Relaxed structures: Ti3Au4

Films of Ti3Au4 with (100) faces were cut to different thicknesses. Each has the bulk's composition, and bare surfaces. The in-plane lattice was held at the bulk's, and all atoms relaxed.

The (100) surface of Ti3Au4 (I4/mmm), 5.0 Å film, spin-polarized, relaxed in r2SCAN (doubtful):
21
Lattice="20.7592 0 0 0 3.371 0 0 0 16.3499" pbc="T T F"
Au 7.071 1.686 6.418
Au 13.688 1.686 6.418
Au 1.369 1.686 6.467
Au 19.39 1.686 6.467
Ti 4.344 1.686 6.681
Ti 16.416 1.686 6.681
Ti 10.38 1.686 6.874
Ti 0 0 8.175
Au 2.879 0 8.175
Ti 5.9 0 8.175
Au 8.677 0 8.175
Au 12.082 0 8.175
Ti 14.859 0 8.175
Au 17.88 0 8.175
Ti 10.38 1.686 9.476
Ti 4.344 1.686 9.669
Ti 16.416 1.686 9.669
Au 1.369 1.686 9.883
Au 7.071 1.686 9.932
Au 13.688 1.686 9.932
Au 19.39 1.686 9.883

The (100) surface of Ti3Au4 (I4/mmm), 6.7 Å film, spin-polarized, relaxed in r2SCAN (doubtful):
28
Lattice="20.7592 0 0 0 3.371 0 0 0 18.0249" pbc="T T F"
Au 1.375 1.686 6.442
Au 19.384 1.686 6.442
Ti 4.561 1.686 6.645
Au 7.295 1.686 6.556
Au 13.464 1.686 6.556
Ti 16.199 1.686 6.645
Ti 10.38 1.686 6.657
Au 3.003 0 8.002
Au 17.756 0 8.002
Ti 0 0 8.052
Ti 6.04 0 8.229
Au 8.93 0 8.194
Au 11.83 0 8.194
Ti 14.719 0 8.229
Au 1.45 1.686 9.831
Ti 4.339 1.686 9.796
Ti 16.42 1.686 9.796
Au 19.309 1.686 9.831
Au 7.376 1.686 10.023
Ti 10.38 1.686 9.973
Au 13.383 1.686 10.023
Ti 0 0 11.368
Ti 5.819 0 11.38
Ti 14.94 0 11.38
Au 3.084 0 11.469
Au 17.675 0 11.469
Au 9.005 0 11.583
Au 11.755 0 11.583

The (100) surface of Ti3Au4 (I4/mmm), 6.7 Å film, spin-polarized, relaxed in PBEsol:
28
Lattice="20.511 0 0 0 3.3499 0 0 0 18.0249" pbc="T T F"
Au 1.37 1.675 6.47
Au 19.141 1.675 6.47
Au 7.196 1.675 6.587
Au 13.315 1.675 6.587
Ti 4.449 1.675 6.656
Ti 10.256 1.675 6.674
Ti 16.062 1.675 6.656
Au 2.958 0 8.025
Au 17.553 0 8.025
Ti 0 0 8.058
Ti 5.98 0 8.242
Au 8.827 0 8.204
Au 11.684 0 8.204
Ti 14.531 0 8.242
Au 1.429 1.675 9.821
Ti 4.275 1.675 9.783
Ti 16.236 1.675 9.783
Au 19.082 1.675 9.821
Au 7.298 1.675 10
Ti 10.256 1.675 9.967
Au 13.213 1.675 10
Ti 0 0 11.351
Au 3.059 0 11.438
Ti 5.807 0 11.369
Ti 14.704 0 11.369
Au 17.452 0 11.438
Au 8.885 0 11.555
Au 11.626 0 11.555

The (100) surface of Ti3Au4 (I4/mmm), 8.4 Å film, spin-polarized, relaxed in r2SCAN:
35
Lattice="20.7592 0 0 0 3.371 0 0 0 19.6998" pbc="T T F"
Au 1.394 1.686 6.455
Au 7.207 1.686 6.53
Au 13.553 1.686 6.53
Au 19.366 1.686 6.455
Ti 4.461 1.686 6.648
Ti 10.38 1.686 6.562
Ti 16.299 1.686 6.648
Ti 0 0 8.036
Au 2.962 0 8.104
Au 8.92 0 8.133
Au 11.84 0 8.133
Au 17.797 0 8.104
Ti 5.969 0 8.196
Ti 14.79 0 8.196
Au 1.384 1.686 9.85
Ti 4.312 1.686 9.85
Au 7.357 1.686 9.85
Ti 10.38 1.686 9.85
Au 13.402 1.686 9.85
Ti 16.447 1.686 9.85
Au 19.375 1.686 9.85
Ti 5.969 0 11.504
Ti 14.79 0 11.504
Au 2.962 0 11.596
Au 8.92 0 11.567
Au 11.84 0 11.567
Au 17.797 0 11.596
Ti 0 0 11.664
Ti 4.461 1.686 13.052
Ti 10.38 1.686 13.138
Ti 16.299 1.686 13.052
Au 1.394 1.686 13.245
Au 7.207 1.686 13.17
Au 13.553 1.686 13.17
Au 19.366 1.686 13.245

The (100) surface of Ti3Au4 (I4/mmm), 8.4 Å film, spin-polarized, relaxed in PBEsol:
35
Lattice="20.511 0 0 0 3.3499 0 0 0 19.6998" pbc="T T F"
Au 1.386 1.675 6.495
Au 19.125 1.675 6.495
Au 7.124 1.675 6.552
Ti 10.256 1.675 6.618
Au 13.387 1.675 6.552
Ti 4.376 1.675 6.676
Ti 16.135 1.675 6.676
Ti 0 0 8.064
Au 2.928 0 8.115
Au 8.809 0 8.117
Au 11.702 0 8.117
Au 17.583 0 8.115
Ti 5.92 0 8.217
Ti 14.591 0 8.217
Au 1.376 1.675 9.85
Ti 4.264 1.675 9.85
Au 7.296 1.675 9.85
Ti 10.256 1.675 9.85
Au 13.215 1.675 9.85
Ti 16.247 1.675 9.85
Au 19.135 1.675 9.85
Ti 5.92 0 11.482
Ti 14.591 0 11.482
Ti 0 0 11.636
Au 2.928 0 11.585
Au 8.809 0 11.583
Au 11.702 0 11.583
Au 17.583 0 11.585
Ti 4.376 1.675 13.024
Ti 16.135 1.675 13.024
Au 7.124 1.675 13.147
Ti 10.256 1.675 13.081
Au 13.387 1.675 13.147
Au 1.386 1.675 13.205
Au 19.125 1.675 13.205
